Relaxed structures: P63/mmc Cr2AlC(0001) on P63/mmc Pm(0001)

12 cells of Cr2AlC(0001) on 7 of Pm(0001), with [1-100] along [5-4-10]; the film is strained by −1.0% and −1.0% in the plane and +0.4% along its normal. The learned potential PET-MAD placed the film on the substrate, for up to three pairs of terminations. DFT then relaxed up to 6 Å on each side of the interface, with the rest of the substrate held and the rest of the film rigid, and the same atoms of each slab alone.

The interface (24 Al, 24 C, 48 Cr and 28 Pm atoms), relaxed in r2SCAN+rVV10:
124
Lattice="-1.8302 9.5102 0 -7.321 -6.3401 0 0 0 35.84" pbc="T T F"
Pm -7.306 -4.234 6.884
Pm -5.476 -1.064 6.884
Pm -1.815 -1.063 6.884
Pm -7.306 2.107 6.884
Pm -3.645 2.107 6.884
Pm -5.476 5.277 6.884
Pm -1.815 5.277 6.884
Pm -5.472 -3.179 9.742
Pm -7.302 -0.009 9.742
Pm -3.641 -0.009 9.742
Pm -9.132 3.161 9.742
Pm -5.472 3.161 9.742
Pm -1.811 3.161 9.742
Pm -3.641 6.331 9.742
Pm -3.577 -2.224 12.617
Pm -1.761 0.975 12.613
Pm -7.253 4.137 12.644
Pm -1.757 7.316 12.618
Pm -7.242 -2.202 12.674
Pm -5.413 0.953 12.677
Pm -3.591 4.14 12.679
Pm -6.194 5.546 15.646
Pm -6.295 -0.867 15.728
Pm -2.645 -0.724 15.687
Pm -7.956 2.212 15.712
Pm -0.704 2.245 15.695
Pm -4.267 2.418 15.713
Pm -2.533 5.618 15.7
Cr -8.084 0.134 18.116
Cr -5.309 0.657 18.119
Cr -1.703 3.805 18.124
Cr -2.597 8.603 18.127
Cr -7.107 -4.65 18.218
Cr -6.223 -2.058 18.178
Cr -3.533 -1.527 18.192
Cr -2.592 1.189 18.155
Cr -7.127 2.832 18.211
Cr -4.445 3.351 18.233
Cr -3.581 5.934 18.205
Cr -6.251 5.386 18.313
C -7.775 -1.467 19.159
C -5.041 -0.928 19.212
C -2.298 -0.412 19.2
C -6.856 1.184 19.173
C -4.113 1.716 19.219
C -1.36 2.234 19.207
C -3.181 4.355 19.247
C -2.293 6.993 19.173
C -5.947 -3.581 19.32
C -8.695 3.271 19.25
C -5.044 6.463 19.328
C -5.94 3.818 19.351
Cr -7.495 -3.031 20.319
Cr -6.569 -0.401 20.273
Cr -3.814 0.12 20.304
Cr -1.074 0.647 20.314
Cr -8.386 1.683 20.294
Cr -5.638 2.198 20.338
Cr -2.884 2.763 20.321
Cr -1.959 5.419 20.288
Cr -3.79 7.532 20.325
Cr -4.74 -2.495 20.378
Cr -7.488 4.331 20.396
Cr -4.698 4.877 20.396
Al -7.19 -4.625 22.423
Al -6.273 -1.98 22.419
Al -3.497 -1.453 22.421
Al -8.079 0.12 22.409
Al -5.34 0.628 22.412
Al -2.596 1.175 22.411
Al -7.17 2.74 22.424
Al -4.419 3.274 22.426
Al -1.689 3.832 22.412
Al -6.255 5.41 22.438
Al -3.486 5.946 22.424
Al -2.58 8.582 22.411
Cr -7.473 -3.049 24.504
Cr -4.728 -2.52 24.504
Cr -6.558 -0.407 24.504
Cr -3.813 0.121 24.504
Cr -1.067 0.65 24.504
Cr -8.388 1.706 24.504
Cr -5.643 2.235 24.504
Cr -2.897 2.763 24.504
Cr -7.473 4.348 24.504
Cr -4.728 4.876 24.504
Cr -1.982 5.405 24.504
Cr -3.813 7.518 24.504
C -5.949 -3.576 25.595
C -7.779 -1.463 25.595
C -5.034 -0.935 25.595
C -2.289 -0.406 25.595
C -6.864 1.179 25.595
C -4.119 1.707 25.595
C -1.373 2.236 25.595
C -8.694 3.292 25.595
C -5.949 3.821 25.595
C -3.204 4.349 25.595
C -5.034 6.462 25.595
C -2.289 6.991 25.595
Cr -7.168 -4.633 26.663
Cr -6.253 -1.991 26.663
Cr -3.508 -1.463 26.663
Cr -8.083 0.122 26.663
Cr -5.338 0.65 26.663
Cr -2.592 1.179 26.663
Cr -7.168 2.764 26.663
Cr -4.423 3.292 26.663
Cr -1.677 3.82 26.663
Cr -6.253 5.405 26.663
Cr -3.508 5.934 26.663
Cr -2.592 8.576 26.663
Al -7.473 -3.046 28.846
Al -4.727 -2.518 28.846
Al -6.557 -0.405 28.846
Al -3.812 0.124 28.846
Al -1.067 0.652 28.846
Al -8.388 1.709 28.846
Al -5.642 2.237 28.846
Al -2.897 2.765 28.846
Al -7.473 4.35 28.846
Al -4.727 4.879 28.846
Al -1.982 5.407 28.846
Al -3.812 7.52 28.846

The strained slab of P63/mmc Cr2AlC(0001) alone (24 Al, 24 C and 48 Cr atoms), relaxed in r2SCAN+rVV10:
96
Lattice="-1.8302 9.5102 0 -7.321 -6.3401 0 0 0 24" pbc="T T F"
Cr -7.268 -4.81 6.712
Cr -6.353 -2.168 6.712
Cr -3.607 -1.64 6.712
Cr -8.183 -0.055 6.712
Cr -5.438 0.473 6.712
Cr -2.692 1.002 6.712
Cr -7.268 2.587 6.712
Cr -4.522 3.115 6.712
Cr -1.777 3.643 6.712
Cr -6.353 5.229 6.712
Cr -3.607 5.757 6.712
Cr -2.692 8.399 6.712
C -6.044 -3.755 7.731
C -7.874 -1.641 7.731
C -5.129 -1.113 7.731
C -2.384 -0.584 7.731
C -6.959 1 7.731
C -4.214 1.529 7.731
C -1.468 2.057 7.731
C -8.79 3.114 7.731
C -6.044 3.642 7.731
C -3.299 4.171 7.731
C -5.129 6.284 7.731
C -2.384 6.812 7.731
Cr -7.565 -3.228 8.831
Cr -4.82 -2.699 8.831
Cr -6.65 -0.586 8.831
Cr -3.905 -0.058 8.831
Cr -1.159 0.471 8.831
Cr -8.48 1.527 8.831
Cr -5.735 2.056 8.831
Cr -2.99 2.584 8.831
Cr -7.565 4.169 8.831
Cr -4.82 4.697 8.831
Cr -2.075 5.226 8.831
Cr -3.905 7.339 8.831
Al -7.265 -4.811 10.917
Al -6.35 -2.169 10.917
Al -3.604 -1.641 10.917
Al -8.18 -0.056 10.917
Al -5.435 0.472 10.917
Al -2.689 1.001 10.917
Al -7.265 2.586 10.917
Al -4.52 3.114 10.917
Al -1.774 3.643 10.917
Al -6.35 5.228 10.917
Al -3.604 5.756 10.917
Al -2.689 8.398 10.917
Cr -7.569 -3.226 13.002
Cr -4.824 -2.698 13.002
Cr -6.654 -0.585 13.002
Cr -3.909 -0.056 13.002
Cr -1.163 0.472 13.002
Cr -8.484 1.529 13.002
Cr -5.739 2.057 13.002
Cr -2.994 2.586 13.002
Cr -7.569 4.171 13.002
Cr -4.824 4.699 13.002
Cr -2.079 5.227 13.002
Cr -3.909 7.341 13.002
C -6.045 -3.754 14.093
C -7.875 -1.64 14.093
C -5.13 -1.112 14.093
C -2.385 -0.584 14.093
C -6.96 1.001 14.093
C -4.215 1.53 14.093
C -1.47 2.058 14.093
C -8.791 3.115 14.093
C -6.045 3.643 14.093
C -3.3 4.171 14.093
C -5.13 6.285 14.093
C -2.385 6.813 14.093
Cr -7.264 -4.811 15.161
Cr -6.349 -2.169 15.161
Cr -3.604 -1.641 15.161
Cr -8.179 -0.055 15.161
Cr -5.434 0.473 15.161
Cr -2.689 1.001 15.161
Cr -7.264 2.586 15.161
Cr -4.519 3.115 15.161
Cr -1.774 3.643 15.161
Cr -6.349 5.228 15.161
Cr -3.604 5.756 15.161
Cr -2.689 8.398 15.161
Al -7.569 -3.224 17.344
Al -4.824 -2.696 17.344
Al -6.654 -0.582 17.344
Al -3.908 -0.054 17.344
Al -1.163 0.474 17.344
Al -8.484 1.531 17.344
Al -5.739 2.059 17.344
Al -2.993 2.588 17.344
Al -7.569 4.173 17.344
Al -4.824 4.701 17.344
Al -2.078 5.229 17.344
Al -3.908 7.343 17.344

The interface (24 Al, 24 C, 48 Cr and 28 Pm atoms), relaxed in r2SCAN+rVV10:
124
Lattice="-1.8302 9.5102 0 -7.321 -6.3401 0 0 0 35.84" pbc="T T F"
Pm -7.306 -4.234 6.79
Pm -5.476 -1.064 6.79
Pm -1.815 -1.063 6.79
Pm -7.306 2.107 6.79
Pm -3.645 2.107 6.79
Pm -5.476 5.277 6.79
Pm -1.815 5.277 6.79
Pm -5.472 -3.179 9.647
Pm -7.302 -0.009 9.647
Pm -3.641 -0.009 9.647
Pm -9.132 3.161 9.647
Pm -5.472 3.161 9.647
Pm -1.811 3.161 9.647
Pm -3.641 6.331 9.647
Pm -7.322 -4.167 12.599
Pm -5.469 -1.031 12.645
Pm -1.832 -0.996 12.626
Pm -7.304 2.191 12.642
Pm -3.661 2.16 12.613
Pm -5.496 5.34 12.582
Pm -1.818 5.367 12.567
Pm -3.656 4.351 15.45
Pm -7.4 -1.936 15.478
Pm -1.762 1.271 15.518
Pm -7.295 4.375 15.526
Pm -1.851 7.504 15.492
Pm -3.619 -2.003 15.592
Pm -5.507 1.22 15.565
Al -1.806 3.695 18.131
Al -7.225 -4.668 18.245
Al -8.088 -0.03 18.187
Al -7.3 2.609 18.246
Al -4.612 3.15 18.217
Al -3.549 5.981 18.15
Al -6.178 -2.115 18.299
Al -2.795 1.108 18.346
Al -6.222 5.361 18.281
Al -2.747 8.643 18.27
Al -5.434 0.492 18.44
Al -3.557 -1.483 18.487
Cr -7.844 -1.545 20.318
Cr -3.296 4.276 20.291
Cr -2.363 6.936 20.322
Cr -6.014 -3.652 20.381
Cr -5.108 -1.014 20.444
Cr -2.371 -0.47 20.429
Cr -6.945 1.102 20.389
Cr -4.205 1.627 20.409
Cr -1.453 2.156 20.35
Cr -8.775 3.223 20.378
Cr -6.035 3.74 20.367
Cr -5.109 6.389 20.397
C -7.554 -3.124 21.422
C -8.47 1.633 21.44
C -2.974 2.703 21.422
C -7.552 4.271 21.449
C -4.802 4.795 21.427
C -2.063 5.33 21.374
C -4.803 -2.605 21.483
C -6.652 -0.485 21.46
C -3.891 0.053 21.505
C -1.138 0.584 21.462
C -5.728 2.165 21.462
C -3.878 7.44 21.453
Cr -7.247 -4.701 22.528
Cr -6.348 -2.075 22.532
Cr -8.178 0.035 22.506
Cr -2.664 1.125 22.54
Cr -7.25 2.689 22.535
Cr -4.493 3.229 22.517
Cr -1.759 3.757 22.488
Cr -6.324 5.319 22.535
Cr -3.566 5.847 22.5
Cr -2.662 8.495 22.532
Cr -3.575 -1.547 22.556
Cr -5.428 0.58 22.551
Al -6.025 -3.651 24.612
Al -7.856 -1.538 24.612
Al -5.11 -1.009 24.612
Al -2.365 -0.481 24.612
Al -6.94 1.104 24.612
Al -4.195 1.632 24.612
Al -1.45 2.161 24.612
Al -8.771 3.217 24.612
Al -6.025 3.746 24.612
Al -3.28 4.274 24.612
Al -5.11 6.387 24.612
Al -2.365 6.916 24.612
Cr -7.242 -4.706 26.716
Cr -6.327 -2.064 26.716
Cr -3.582 -1.536 26.716
Cr -8.158 0.049 26.716
Cr -5.412 0.578 26.716
Cr -2.667 1.106 26.716
Cr -7.242 2.691 26.716
Cr -4.497 3.22 26.716
Cr -1.752 3.748 26.716
Cr -6.327 5.333 26.716
Cr -3.582 5.861 26.716
Cr -2.667 8.503 26.716
C -7.55 -3.121 27.823
C -4.805 -2.592 27.823
C -6.635 -0.479 27.823
C -3.889 0.049 27.823
C -1.144 0.578 27.823
C -8.465 1.634 27.823
C -5.72 2.163 27.823
C -2.974 2.691 27.823
C -7.55 4.276 27.823
C -4.805 4.804 27.823
C -2.059 5.333 27.823
C -3.889 7.446 27.823
Cr -6.025 -3.65 28.854
Cr -7.855 -1.537 28.854
Cr -5.109 -1.009 28.854
Cr -2.364 -0.48 28.854
Cr -6.94 1.105 28.854
Cr -4.194 1.633 28.854
Cr -1.449 2.161 28.854
Cr -8.77 3.218 28.854
Cr -6.025 3.746 28.854
Cr -3.279 4.275 28.854
Cr -5.109 6.388 28.854
Cr -2.364 6.916 28.854

The strained slab of P63/mmc Cr2AlC(0001) alone (24 Al, 24 C and 48 Cr atoms), relaxed in r2SCAN+rVV10:
96
Lattice="-1.8302 9.5102 0 -7.321 -6.3401 0 0 0 24" pbc="T T F"
Al -7.202 -4.585 6.766
Al -6.287 -1.944 6.766
Al -3.542 -1.416 6.766
Al -8.117 0.17 6.766
Al -5.372 0.698 6.766
Al -2.627 1.226 6.766
Al -7.202 2.811 6.766
Al -4.457 3.34 6.766
Al -1.711 3.868 6.766
Al -6.287 5.453 6.766
Al -3.542 5.981 6.766
Al -2.627 8.623 6.766
Cr -5.983 -3.529 8.856
Cr -7.814 -1.415 8.856
Cr -5.068 -0.887 8.856
Cr -2.323 -0.359 8.856
Cr -6.899 1.226 8.856
Cr -4.153 1.755 8.856
Cr -1.408 2.283 8.856
Cr -8.729 3.34 8.856
Cr -5.983 3.868 8.856
Cr -3.238 4.396 8.856
Cr -5.068 6.51 8.856
Cr -2.323 7.038 8.856
C -7.508 -3.001 9.938
C -4.763 -2.472 9.938
C -6.593 -0.359 9.938
C -3.848 0.169 9.938
C -1.102 0.698 9.938
C -8.423 1.754 9.938
C -5.678 2.283 9.938
C -2.933 2.811 9.938
C -7.508 4.396 9.938
C -4.763 4.925 9.938
C -2.018 5.453 9.938
C -3.848 7.566 9.938
Cr -7.203 -4.586 11.017
Cr -6.288 -1.944 11.017
Cr -3.542 -1.416 11.017
Cr -8.118 0.169 11.017
Cr -5.372 0.698 11.017
Cr -2.627 1.226 11.017
Cr -7.203 2.811 11.017
Cr -4.457 3.339 11.017
Cr -1.712 3.868 11.017
Cr -6.288 5.453 11.017
Cr -3.542 5.981 11.017
Cr -2.627 8.623 11.017
Al -5.983 -3.53 13.105
Al -7.813 -1.417 13.105
Al -5.068 -0.888 13.105
Al -2.323 -0.36 13.105
Al -6.898 1.225 13.105
Al -4.153 1.754 13.105
Al -1.407 2.282 13.105
Al -8.728 3.339 13.105
Al -5.983 3.867 13.105
Al -3.238 4.395 13.105
Al -5.068 6.509 13.105
Al -2.323 7.037 13.105
Cr -7.2 -4.585 15.208
Cr -6.285 -1.943 15.208
Cr -3.54 -1.414 15.208
Cr -8.115 0.171 15.208
Cr -5.37 0.699 15.208
Cr -2.625 1.227 15.208
Cr -7.2 2.812 15.208
Cr -4.455 3.341 15.208
Cr -1.71 3.869 15.208
Cr -6.285 5.454 15.208
Cr -3.54 5.982 15.208
Cr -2.625 8.624 15.208
C -7.508 -3 16.316
C -4.762 -2.471 16.316
C -6.593 -0.358 16.316
C -3.847 0.17 16.316
C -1.102 0.699 16.316
C -8.423 1.755 16.316
C -5.677 2.284 16.316
C -2.932 2.812 16.316
C -7.508 4.397 16.316
C -4.762 4.926 16.316
C -2.017 5.454 16.316
C -3.847 7.567 16.316
Cr -5.982 -3.529 17.347
Cr -7.813 -1.416 17.347
Cr -5.067 -0.887 17.347
Cr -2.322 -0.359 17.347
Cr -6.897 1.226 17.347
Cr -4.152 1.754 17.347
Cr -1.407 2.283 17.347
Cr -8.728 3.339 17.347
Cr -5.982 3.868 17.347
Cr -3.237 4.396 17.347
Cr -5.067 6.509 17.347
Cr -2.322 7.038 17.347
